Relaxed structures: PdNb2Se6

One point defect at a time was put into PdNb2Se6: Se vacancy (site 2 of 3); Se vacancy (site 3 of 3); Nb interstitial. The perfect cell has 27 atoms. Its lattice was held, and the atoms relaxed.

A neutral Se vacancy (site 2 of 3) in PdNb2Se6 (C2/m), 27-atom cell, relaxed in r2SCAN+rVV10:
26
Lattice="6.2998 -5.0791 0.1191 6.2998 5.0791 0.1191 -4.8491 0 9.2789" pbc="T T T"
Pd 6.303 -1.77 0.119
Pd 6.303 1.77 0.119
Pd 0.037 0 0.19
Se 8.426 -1.82 1.326
Se 8.426 1.82 1.326
Se 5.182 -1.648 2.316
Se -1.14 0 2.279
Se 5.182 1.648 2.316
Nb 0.728 -1.71 2.717
Nb 0.728 1.71 2.717
Nb 7.189 0 2.823
Se 2.104 0 4.081
Se 2.038 -3.386 4.336
Se 2.038 3.386 4.336
Se 5.69 -3.362 5.17
Se 5.747 0 5.174
Se 5.69 3.362 5.17
Nb 0.619 0 6.618
Nb 6.928 -1.681 6.826
Nb 6.928 1.681 6.826
Se 2.544 -1.685 7.174
Se -3.724 0 7.196
Se 2.544 1.685 7.174
Se -0.658 -1.664 8.171
Se -0.658 1.664 8.171
Se 5.646 0 8.313

A neutral Se vacancy (site 2 of 3) in PdNb2Se6 (C2/m), 27-atom cell, relaxed in rVV10:
26
Lattice="6.3329 -5.1378 0.1084 6.3329 5.1378 0.1084 -4.8933 0 9.4363" pbc="T T T"
Pd 6.339 -1.807 0.114
Pd 6.339 1.807 0.114
Pd 0.055 0 0.187
Se 8.505 -1.847 1.346
Se 8.505 1.847 1.346
Se 5.182 -1.663 2.348
Se -1.168 0 2.309
Se 5.182 1.663 2.348
Nb 7.057 -3.402 2.86
Nb 7.226 0 2.852
Nb 7.057 3.402 2.86
Se 2.136 0 4.121
Se 2.063 -3.426 4.408
Se 2.063 3.426 4.408
Se 5.691 -3.404 5.235
Se 5.742 0 5.242
Se 5.691 3.404 5.235
Nb 0.606 0 6.732
Nb 6.947 -1.702 6.926
Nb 6.947 1.702 6.926
Se 2.561 -1.702 7.283
Se -3.739 0 7.312
Se 2.561 1.702 7.283
Se -0.708 -1.684 8.299
Se -0.708 1.684 8.299
Se 5.629 0 8.423

A neutral Se vacancy (site 3 of 3) in PdNb2Se6 (C2/m), 27-atom cell, relaxed in r2SCAN+rVV10:
26
Lattice="6.2998 -5.0791 0.1191 6.2998 5.0791 0.1191 -4.8491 0 9.2789" pbc="T T T"
Pd 0.013 0 0.089
Se 8.446 -1.686 1.319
Se 8.446 1.686 1.319
Se 2.089 0 1.476
Se 5.169 -1.632 2.256
Se -1.134 0 2.255
Se 5.169 1.632 2.256
Nb 6.994 -3.247 2.777
Nb 7.18 0 2.826
Nb 6.994 3.247 2.777
Se 2.075 -3.327 4.291
Se 2.075 3.327 4.291
Se -0.472 -1.651 5.034
Se -0.472 1.651 5.034
Se 5.733 0 5.191
Nb 0.559 0 6.72
Nb 6.928 -1.688 6.817
Nb 6.928 1.688 6.817
Se 2.525 -1.655 7.122
Se 2.525 1.655 7.122
Se 8.846 0 7.368
Se -0.692 -1.706 8.204
Se -0.692 1.706 8.204
Se 5.662 0 8.343
Pd 1.47 -1.682 9.367
Pd 1.47 1.682 9.367

A neutral Se vacancy (site 3 of 3) in PdNb2Se6 (C2/m), 27-atom cell, relaxed in rVV10:
26
Lattice="6.3329 -5.1378 0.1084 6.3329 5.1378 0.1084 -4.8933 0 9.4363" pbc="T T T"
Pd 0.02 0 0.095
Se 8.522 -1.703 1.334
Se 8.522 1.703 1.334
Se 2.134 0 1.521
Se 5.173 -1.65 2.283
Se -1.157 0 2.299
Se 5.173 1.65 2.283
Nb 7.032 -3.281 2.804
Nb 7.032 3.281 2.804
Nb 7.217 0 2.854
Se 2.105 -3.361 4.363
Se 2.105 3.361 4.363
Se -0.51 -1.672 5.106
Se -0.51 1.672 5.106
Se 5.73 0 5.262
Nb 0.539 0 6.822
Nb 6.944 -1.712 6.917
Nb 6.944 1.712 6.917
Se 2.543 -1.671 7.219
Se 2.543 1.671 7.219
Se 8.895 0 7.469
Se -0.748 -1.725 8.325
Se -0.748 1.725 8.325
Se 5.648 0 8.461
Pd 1.461 -1.701 9.51
Pd 1.461 1.701 9.51

A neutral Nb interstitial in PdNb2Se6 (C2/m), 27-atom cell, relaxed in r2SCAN+rVV10:
28
Lattice="6.2998 -5.0791 0.1191 6.2998 5.0791 0.1191 -4.8491 0 9.2789" pbc="T T T"
Pd 6.231 4.739 0.188
Pd 6.268 1.855 0.343
Se 8.446 -1.517 1.309
Se 2.092 0.067 1.285
Se 8.437 1.811 1.478
Se 5.207 -1.571 2.11
Se 5.162 -5.037 2.379
Se 5.146 1.764 2.503
Nb 7.071 -3.286 2.799
Nb 0.783 -1.624 2.829
Nb 7.095 0.088 2.901
Se 2.034 -3.358 4.396
Se 2.007 0.084 4.358
Se 8.258 -1.671 4.483
Se 5.54 -3.308 5.164
Se 5.653 0.015 5.23
Se 5.56 3.305 5.189
Nb 0.403 -0.018 6.517
Nb 6.819 -1.695 6.834
Nb 6.904 1.681 6.825
Se 2.566 -1.625 6.979
Se 2.528 4.958 7.238
Se 2.412 1.566 7.357
Se -0.698 -1.694 8.186
Se 5.585 -0.005 8.328
Se -0.667 1.64 8.274
Pd 2.805 -3.203 8.86
Nb 1.458 -0.731 9.135

A neutral Nb interstitial in PdNb2Se6 (C2/m), 27-atom cell, relaxed in rVV10:
28
Lattice="6.3329 -5.1378 0.1084 6.3329 5.1378 0.1084 -4.8933 0 9.4363" pbc="T T T"
Pd 6.269 4.763 0.18
Pd 6.325 1.854 0.34
Se 8.518 -1.519 1.326
Se 2.143 0.062 1.322
Se 8.531 1.834 1.511
Se 5.212 -1.597 2.124
Se 5.176 -5.097 2.411
Se 5.151 1.787 2.531
Nb 7.112 -3.321 2.822
Nb 0.795 -1.643 2.881
Nb 7.121 0.095 2.925
Se 2.042 0.088 4.434
Se 2.059 -3.401 4.474
Se 8.313 -1.688 4.537
Se 5.528 -3.342 5.221
Se 5.647 0.016 5.291
Se 5.539 3.343 5.256
Nb 0.379 -0.006 6.603
Nb 6.843 -1.708 6.929
Nb 6.922 1.7 6.92
Se 2.576 -1.635 7.078
Se 2.544 5.008 7.34
Se 2.427 1.592 7.451
Se -0.754 -1.71 8.305
Se 5.572 0.001 8.442
Se -0.698 1.661 8.395
Pd 2.753 -3.229 9.031
Nb 1.436 -0.761 9.281
